Relaxed structures from a DFT study of gaseous BiOCl; name: chlorooxobismuth

They can include metastable forms and fragments. An ion may have rearranged or come apart. Learned potentials proposed many of the starting structures.

The neutral form of BiOCl (1 Bi, 1 Cl and 1 O atoms, singlet), relaxed in ωB97X-D3(BJ):
3
pbc="F F F"
Bi -0.795 0.439 0.025
O 0.324 0.652 -1.459
Cl 0.471 -1.091 1.435

The cation of BiOCl (1 Bi, 1 Cl and 1 O atoms, charge +1, doublet), relaxed in ωB97X-D3(BJ):
3
pbc="F F F"
Bi -0.882 0.467 0.084
O 0.474 0.546 -1.401
Cl 0.408 -1.013 1.317

The anion of BiOCl (1 Bi, 1 Cl and 1 O atoms, charge -1, doublet), relaxed in ωB97X-D3(BJ):
3
pbc="F F F"
Bi -0.837 0.432 0.029
O 0.253 0.733 -1.534
Cl 0.584 -1.165 1.505
